Relaxed structures from a DFT study of the Si vacancy on Si-terminated C54 TiSi2(111)

They can include metastable forms and reference structures, such as a clean host or a free molecule. Learned potentials proposed many of the starting structures, and made any amorphous part.

A slab (Si65Ti24), relaxed in r2SCAN with the first 36 atoms held:
89
Lattice="7.1574 9.4709 0 -7.1147 9.4709 0 0 0 24" pbc="T T F"
Si -1.113 3.899 6.5
Si -4.671 8.634 6.5
Si 0.087 8.634 6.5
Si 4.844 8.634 6.5
Si -3.471 13.37 6.5
Si 1.287 13.37 6.5
Si 0.02 6.131 6.779
Si -3.537 10.867 6.779
Si 1.22 10.867 6.779
Si 5.977 10.867 6.779
Si -2.337 15.602 6.779
Si 2.42 15.602 6.779
Si 1.199 3.313 7.708
Si -2.359 8.048 7.708
Si 2.399 8.048 7.708
Si -1.159 12.784 7.708
Si 3.599 12.784 7.708
Si 0.041 17.519 7.708
Ti -2.336 5.523 8.034
Ti 2.421 5.523 8.034
Ti -5.893 10.258 8.034
Ti -1.136 10.258 8.034
Ti 3.621 10.258 8.034
Ti 0.064 14.994 8.034
Ti -1.157 2.704 8.963
Ti -4.715 7.44 8.963
Ti 0.043 7.44 8.963
Ti 4.8 7.44 8.963
Ti -3.515 12.175 8.963
Ti 1.243 12.175 8.963
Si 0.065 4.914 9.289
Si -3.492 9.65 9.289
Si 1.265 9.65 9.289
Si 6.023 9.65 9.289
Si -2.292 14.385 9.289
Si 2.465 14.385 9.289
Si 1.251 2.14 10.191
Si -2.313 6.851 10.197
Si 2.44 6.864 10.193
Si -1.12 11.605 10.187
Si 3.643 11.595 10.205
Si 0.077 16.343 10.185
Si -2.372 4.341 10.506
Si 2.394 4.369 10.493
Si -5.927 9.099 10.467
Si -1.167 9.099 10.48
Si 3.592 9.101 10.501
Si 0.024 13.848 10.478
Si -0.007 6.24 11.433
Si -3.549 10.991 11.422
Si 1.195 10.98 11.439
Si -2.369 15.738 11.431
Si 2.39 15.732 11.433
Si 5.941 10.993 11.462
Ti 2.402 13.208 11.715
Ti 0.041 3.701 11.799
Ti 1.242 8.448 11.775
Ti -3.509 8.451 11.756
Ti 6.012 8.47 11.788
Ti -2.308 13.2 11.762
Ti -5.895 10.399 12.646
Ti -2.396 5.661 12.698
Ti 2.364 5.67 12.715
Ti -1.192 10.405 12.687
Ti 3.541 10.424 12.719
Ti 0.008 15.164 12.696
Si -5.863 7.882 12.887
Si -1.105 7.86 12.905
Si 3.655 7.879 12.91
Si -4.641 12.603 12.905
Si 0.111 12.606 12.892
Si 4.746 12.614 12.921
Si 5.973 9.968 13.921
Si -0.104 4.93 14.014
Si -3.514 9.729 13.952
Si 1.196 9.747 13.979
Si -2.34 14.51 13.965
Si 2.401 14.487 13.952
Si -3.617 7.339 14.339
Si 1.134 7.356 14.35
Si -2.371 12.105 14.303
Si 2.309 12.132 14.253
Si -1.208 16.953 14.34
Si 0.173 2.534 14.354
Si -0.03 11.469 15.043
Si 1.165 16.207 15.022
Si -1.222 6.721 15.071
Si 3.559 6.747 15.052
Si -4.666 11.433 15.07

A slab (Si65Ti24), relaxed in r2SCAN with the first 36 atoms held:
89
Lattice="7.1574 9.4709 0 -7.1147 9.4709 0 0 0 24" pbc="T T F"
Si -1.113 3.899 6.5
Si -4.671 8.634 6.5
Si 0.087 8.634 6.5
Si 4.844 8.634 6.5
Si -3.471 13.37 6.5
Si 1.287 13.37 6.5
Si 0.02 6.131 6.779
Si -3.537 10.867 6.779
Si 1.22 10.867 6.779
Si 5.977 10.867 6.779
Si -2.337 15.602 6.779
Si 2.42 15.602 6.779
Si 1.199 3.313 7.708
Si -2.359 8.048 7.708
Si 2.399 8.048 7.708
Si -1.159 12.784 7.708
Si 3.599 12.784 7.708
Si 0.041 17.519 7.708
Ti -2.336 5.523 8.034
Ti 2.421 5.523 8.034
Ti -5.893 10.258 8.034
Ti -1.136 10.258 8.034
Ti 3.621 10.258 8.034
Ti 0.064 14.994 8.034
Ti -1.157 2.704 8.963
Ti -4.715 7.44 8.963
Ti 0.043 7.44 8.963
Ti 4.8 7.44 8.963
Ti -3.515 12.175 8.963
Ti 1.243 12.175 8.963
Si 0.065 4.914 9.289
Si -3.492 9.65 9.289
Si 1.265 9.65 9.289
Si 6.023 9.65 9.289
Si -2.292 14.385 9.289
Si 2.465 14.385 9.289
Si 1.24 2.129 10.193
Si -2.32 6.87 10.187
Si 2.443 6.859 10.205
Si -1.123 11.607 10.185
Si 3.644 11.587 10.197
Si 0.094 16.346 10.191
Si -2.367 4.363 10.48
Si 2.393 4.365 10.501
Si -5.921 9.104 10.493
Si -1.177 9.113 10.477
Si 3.586 9.076 10.506
Si 0.03 13.834 10.467
Si -0.005 6.245 11.439
Si -3.568 11.002 11.431
Si 1.19 10.996 11.434
Si 5.951 10.975 11.433
Si 2.409 15.727 11.422
Si -2.374 15.729 11.462
Ti 1.201 8.472 11.713
Ti 0.042 3.712 11.775
Ti 5.998 8.437 11.799
Ti -3.508 8.464 11.761
Ti -2.303 13.206 11.788
Ti 2.448 13.187 11.756
Ti 0.062 15.134 12.646
Ti -2.391 5.669 12.687
Ti 2.342 5.688 12.72
Ti -5.951 10.406 12.715
Ti -1.192 10.428 12.696
Ti 3.562 10.396 12.698
Si -2.305 3.124 12.905
Si -5.84 7.868 12.905
Si -1.089 7.871 12.891
Si 3.545 7.879 12.925
Si -4.659 12.614 12.91
Si 0.094 12.618 12.886
Si -2.34 14.703 13.922
Si -0.003 5.012 13.98
Si 5.852 9.664 14.014
Si -3.541 9.775 13.965
Si 1.203 9.751 13.952
Si 2.443 14.465 13.952
Si -0.066 2.62 14.35
Si -3.571 7.37 14.304
Si 1.111 7.396 14.252
Si 2.341 12.073 14.339
Si -2.408 12.218 14.34
Si -0.985 16.74 14.354
Si -1.229 6.735 15.042
Si -0.035 11.471 15.021
Si -4.756 11.483 15.052
Si 4.735 11.456 15.071
Si 1.292 16.169 15.071

A slab (Si65Ti24), relaxed in r2SCAN with the first 36 atoms held:
89
Lattice="7.1574 9.4709 0 -7.1147 9.4709 0 0 0 24" pbc="T T F"
Si -1.113 3.899 6.5
Si -4.671 8.634 6.5
Si 0.087 8.634 6.5
Si 4.844 8.634 6.5
Si -3.471 13.37 6.5
Si 1.287 13.37 6.5
Si 0.02 6.131 6.779
Si -3.537 10.867 6.779
Si 1.22 10.867 6.779
Si 5.977 10.867 6.779
Si -2.337 15.602 6.779
Si 2.42 15.602 6.779
Si 1.199 3.313 7.708
Si -2.359 8.048 7.708
Si 2.399 8.048 7.708
Si -1.159 12.784 7.708
Si 3.599 12.784 7.708
Si 0.041 17.519 7.708
Ti -2.336 5.523 8.034
Ti 2.421 5.523 8.034
Ti -5.893 10.258 8.034
Ti -1.136 10.258 8.034
Ti 3.621 10.258 8.034
Ti 0.064 14.994 8.034
Ti -1.157 2.704 8.963
Ti -4.715 7.44 8.963
Ti 0.043 7.44 8.963
Ti 4.8 7.44 8.963
Ti -3.515 12.175 8.963
Ti 1.243 12.175 8.963
Si 0.065 4.914 9.289
Si -3.492 9.65 9.289
Si 1.265 9.65 9.289
Si 6.023 9.65 9.289
Si -2.292 14.385 9.289
Si 2.465 14.385 9.289
Si 1.23 2.169 10.214
Si -2.31 6.854 10.21
Si 2.446 6.878 10.188
Si -1.123 11.59 10.191
Si 3.648 11.592 10.207
Si 0.085 16.326 10.171
Si -2.352 4.338 10.539
Si 2.398 4.369 10.49
Si -5.937 9.103 10.451
Si -1.167 9.084 10.494
Si 3.597 9.102 10.492
Si 0.026 13.832 10.468
Si -0.017 6.285 11.396
Si -3.563 11.001 11.425
Si 1.187 10.984 11.428
Si -2.347 15.73 11.417
Si 2.397 15.723 11.431
Si 5.963 11.004 11.517
Ti -3.533 8.467 11.733
Ti 6.033 8.451 11.738
Ti 2.415 13.206 11.735
Ti 1.257 8.46 11.781
Ti -2.31 13.191 11.756
Ti 0.042 3.76 11.965
Ti -5.886 10.362 12.632
Ti -2.443 5.675 12.73
Ti 2.416 5.685 12.671
Ti -1.205 10.384 12.695
Ti 3.527 10.406 12.715
Ti -0.007 15.14 12.662
Si -5.86 7.847 12.878
Si 3.707 7.886 12.906
Si -4.66 12.62 12.917
Si 0.118 12.592 12.922
Si -1.158 7.861 12.972
Si 4.697 12.586 12.952
Si 0.008 5.748 13.844
Si 5.856 9.83 13.915
Si -2.315 14.471 13.945
Si 2.332 14.483 13.944
Si -3.487 9.712 13.996
Si 1.131 9.778 13.953
Si -3.702 7.362 14.244
Si -2.351 12.086 14.306
Si 2.316 12.117 14.286
Si -1.138 16.908 14.266
Si 0.106 2.301 14.361
Si 1.509 7.48 14.398
Si -1.306 4.078 14.816
Si -4.696 11.423 15.038
Si 1.147 16.202 15.048
Si 3.722 6.741 15.084
Si -0.027 11.483 15.096

A slab (Si65Ti24), relaxed in r2SCAN with the first 36 atoms held:
89
Lattice="7.1574 9.4709 0 -7.1147 9.4709 0 0 0 24" pbc="T T F"
Si -1.113 3.899 6.5
Si -4.671 8.634 6.5
Si 0.087 8.634 6.5
Si 4.844 8.634 6.5
Si -3.471 13.37 6.5
Si 1.287 13.37 6.5
Si 0.02 6.131 6.779
Si -3.537 10.867 6.779
Si 1.22 10.867 6.779
Si 5.977 10.867 6.779
Si -2.337 15.602 6.779
Si 2.42 15.602 6.779
Si 1.199 3.313 7.708
Si -2.359 8.048 7.708
Si 2.399 8.048 7.708
Si -1.159 12.784 7.708
Si 3.599 12.784 7.708
Si 0.041 17.519 7.708
Ti -2.336 5.523 8.034
Ti 2.421 5.523 8.034
Ti -5.893 10.258 8.034
Ti -1.136 10.258 8.034
Ti 3.621 10.258 8.034
Ti 0.064 14.994 8.034
Ti -1.157 2.704 8.963
Ti -4.715 7.44 8.963
Ti 0.043 7.44 8.963
Ti 4.8 7.44 8.963
Ti -3.515 12.175 8.963
Ti 1.243 12.175 8.963
Si 0.065 4.914 9.289
Si -3.492 9.65 9.289
Si 1.265 9.65 9.289
Si 6.023 9.65 9.289
Si -2.292 14.385 9.289
Si 2.465 14.385 9.289
Si 1.244 2.128 10.198
Si -2.304 6.871 10.18
Si 2.449 6.856 10.209
Si -1.113 11.603 10.186
Si 3.628 11.593 10.206
Si 0.103 16.355 10.184
Si -2.369 4.355 10.472
Si 2.399 4.369 10.509
Si -5.922 9.101 10.497
Si -1.168 9.111 10.465
Si 3.584 9.07 10.522
Si 0.031 13.836 10.456
Si 0.031 6.236 11.433
Si -3.569 10.984 11.427
Si 1.195 11.01 11.43
Si 5.944 10.982 11.435
Si 2.428 15.698 11.436
Si 4.722 6.266 11.531
Ti 1.204 8.476 11.703
Ti 0.041 3.709 11.771
Ti -3.482 8.443 11.779
Ti 5.984 8.456 11.785
Ti -2.304 13.191 11.792
Ti 2.448 13.219 11.822
Ti -0.027 15.185 12.595
Ti -2.35 5.649 12.652
Ti -5.966 10.403 12.738
Ti -1.177 10.394 12.683
Ti 3.533 10.412 12.702
Ti 2.372 5.676 12.753
Si -5.761 7.883 12.812
Si -2.316 3.132 12.906
Si -1.065 7.844 12.875
Si -4.674 12.594 12.924
Si 0.074 12.637 12.885
Si 3.545 7.889 12.965
Si 0.032 4.998 13.976
Si -3.617 9.666 13.998
Si 1.225 9.759 13.951
Si 5.803 9.82 13.958
Si -2.24 14.497 14.063
Si 2.166 14.674 14.05
Si 1.146 7.411 14.239
Si -3.525 7.242 14.33
Si -2.426 12.078 14.277
Si 2.305 12.175 14.317
Si -0.077 2.618 14.354
Si -0.224 17.288 14.408
Si -1.207 6.704 15.02
Si -0.047 11.444 15.017
Si -4.746 11.451 15.079
Si 4.691 11.547 15.097
Si -0.163 15.049 15.213

A slab (Si65Ti24), relaxed in r2SCAN with the first 36 atoms held:
89
Lattice="7.1574 9.4709 0 -7.1147 9.4709 0 0 0 24" pbc="T T F"
Si -1.113 3.899 6.5
Si -4.671 8.634 6.5
Si 0.087 8.634 6.5
Si 4.844 8.634 6.5
Si -3.471 13.37 6.5
Si 1.287 13.37 6.5
Si 0.02 6.131 6.779
Si -3.537 10.867 6.779
Si 1.22 10.867 6.779
Si 5.977 10.867 6.779
Si -2.337 15.602 6.779
Si 2.42 15.602 6.779
Si 1.199 3.313 7.708
Si -2.359 8.048 7.708
Si 2.399 8.048 7.708
Si -1.159 12.784 7.708
Si 3.599 12.784 7.708
Si 0.041 17.519 7.708
Ti -2.336 5.523 8.034
Ti 2.421 5.523 8.034
Ti -5.893 10.258 8.034
Ti -1.136 10.258 8.034
Ti 3.621 10.258 8.034
Ti 0.064 14.994 8.034
Ti -1.157 2.704 8.963
Ti -4.715 7.44 8.963
Ti 0.043 7.44 8.963
Ti 4.8 7.44 8.963
Ti -3.515 12.175 8.963
Ti 1.243 12.175 8.963
Si 0.065 4.914 9.289
Si -3.492 9.65 9.289
Si 1.265 9.65 9.289
Si 6.023 9.65 9.289
Si -2.292 14.385 9.289
Si 2.465 14.385 9.289
Si 1.253 2.119 10.205
Si -2.31 6.885 10.175
Si 2.432 6.87 10.19
Si -1.124 11.634 10.22
Si 3.649 11.595 10.185
Si 0.102 16.354 10.215
Si -2.363 4.369 10.455
Si 2.395 4.364 10.501
Si -5.937 9.091 10.508
Si -1.176 9.13 10.484
Si 3.571 9.095 10.49
Si 0.039 13.844 10.502
Si 4.706 6.281 11.302
Si 0.012 6.237 11.417
Si -3.544 11.001 11.45
Si 1.234 10.972 11.388
Si 5.956 10.989 11.437
Si 2.428 15.709 11.425
Ti 1.197 8.466 11.694
Ti 0.055 3.721 11.761
Ti -3.505 8.445 11.785
Ti 5.954 8.451 11.818
Ti 2.472 13.199 11.78
Ti -2.297 13.243 11.902
Ti -2.339 5.654 12.628
Ti 2.338 5.731 12.696
Ti -5.959 10.415 12.718
Ti -1.15 10.39 12.742
Ti 3.577 10.454 12.669
Ti 0.059 15.155 12.726
Si -2.299 3.162 12.902
Si -1.094 7.84 12.871
Si -5.791 7.88 12.872
Si -4.686 12.632 12.922
Si 0.177 12.586 12.853
Si 3.455 8.018 12.953
Si -2.296 15.645 13.682
Si 5.842 9.905 13.917
Si 2.418 14.684 13.915
Si 0.056 4.995 13.96
Si -3.678 9.616 14.027
Si 1.427 9.737 13.951
Si 1.028 7.439 14.209
Si -2.678 11.995 14.198
Si -0.063 2.627 14.344
Si -3.402 7.24 14.336
Si 2.369 12.199 14.297
Si -0.288 17.336 14.501
Si -1.146 13.718 14.592
Si 0.118 11.427 15.029
Si -1.149 6.676 15.087
Si -4.838 11.367 15.15
Si 4.713 11.588 15.101
